Relaxed structures from a DFT study of a free-standing (10-10) film of 4 cation layers cut from hexagonal (P-3m1) La2O3; indexed on a 3.9 × 3.9 × 6.1 Å cell, bare

They can include metastable forms, forms that only their symmetry keeps from distorting, and reference structures, such as a clean host or a free molecule. Many lattices were held, and may come from another functional. Learned potentials proposed many of the starting structures, and made any amorphous part.

A film (8 La and 12 O atoms), relaxed in r2SCAN+rVV10:
20
Lattice="3.9274 0 0 0 6.0785 0 0 0 27.5" pbc="T T F"
O 2.217 3.733 6.998
La 0.305 4.646 7.491
O 1.868 0.084 8.952
O 0.05 3.814 9.651
La 3.91 1.431 9.837
La 1.999 4.549 10.844
O 1.962 2.179 10.981
O 0 0.032 11.912
La 1.955 1.495 13.174
O 1.964 3.974 13.197
O 3.922 2.106 14.292
La 0.003 4.585 14.315
O 1.958 6.049 15.578
O 3.923 3.9 16.508
La 3.887 1.531 16.646
La 1.975 4.65 17.652
O 1.909 2.267 17.841
O 0.089 5.995 18.536
La 1.656 1.431 20.001
O 3.67 2.337 20.502

A film (8 La and 12 O atoms), relaxed in r2SCAN+rVV10:
20
Lattice="3.9274 0 0 0 6.0785 0 0 0 27.3" pbc="T T F"
O 0.086 0.207 7.021
La 2.15 5.108 7.28
O 3.671 3.793 8.814
O 1.996 0.169 9.115
La 0.016 1.524 9.319
O 1.916 2.278 10.752
La 2.057 4.571 10.794
O 0.034 5.844 11.748
La 1.985 1.47 12.918
O 2.013 3.877 13.08
O 0.032 1.976 14.069
La 0.049 4.528 14.171
O 1.994 5.936 15.428
O 0.032 3.787 16.339
La 3.921 1.425 16.453
La 2.015 4.541 17.492
O 1.942 2.156 17.649
O 0.126 5.899 18.358
La 1.676 1.347 19.807
O 3.693 2.279 20.279

A film (8 La and 12 O atoms), relaxed in r2SCAN+rVV10:
20
Lattice="3.9274 0 0 0 6.0785 0 0 0 27.3" pbc="T T F"
O 2.256 3.808 7.017
La 0.346 4.737 7.494
O 1.892 0.183 8.947
O 0.077 3.924 9.653
La 0.004 1.539 9.813
La 2.025 4.655 10.851
O 1.986 2.293 10.966
O 0.024 0.143 11.876
La 1.971 1.552 13.134
O 1.987 4.104 13.235
O 0.006 2.202 14.225
La 0.033 4.61 14.385
O 1.985 0.235 15.556
La 3.893 1.51 16.512
O 0.1 3.802 16.551
La 2.002 4.556 17.983
O 0.023 5.91 18.189
O 2.267 2.285 18.485
La 3.799 0.97 20.023
O 1.931 5.872 20.283

A film (8 La and 12 O atoms), relaxed in r2SCAN+rVV10:
20
Lattice="3.9274 0 0 0 6.0785 0 0 0 27.2" pbc="T T F"
O 0.014 0.299 7.002
La 1.977 5.316 7.292
O 1.977 3.403 8.562
La 0.014 1.872 9.066
O 1.977 0.372 9.277
O 0.013 3.097 10.933
La 1.977 4.599 10.936
O 0.013 5.938 12.12
La 1.977 1.535 13.013
O 1.977 3.923 13.123
O 0.013 2.19 14.078
La 0.014 4.578 14.187
O 1.977 0.175 15.08
La 0.015 1.513 16.264
O 1.977 3.015 16.268
O 0.014 5.74 17.923
La 1.978 4.239 18.135
O 0.015 2.708 18.638
La 0.014 0.795 19.908
O 1.978 5.811 20.198
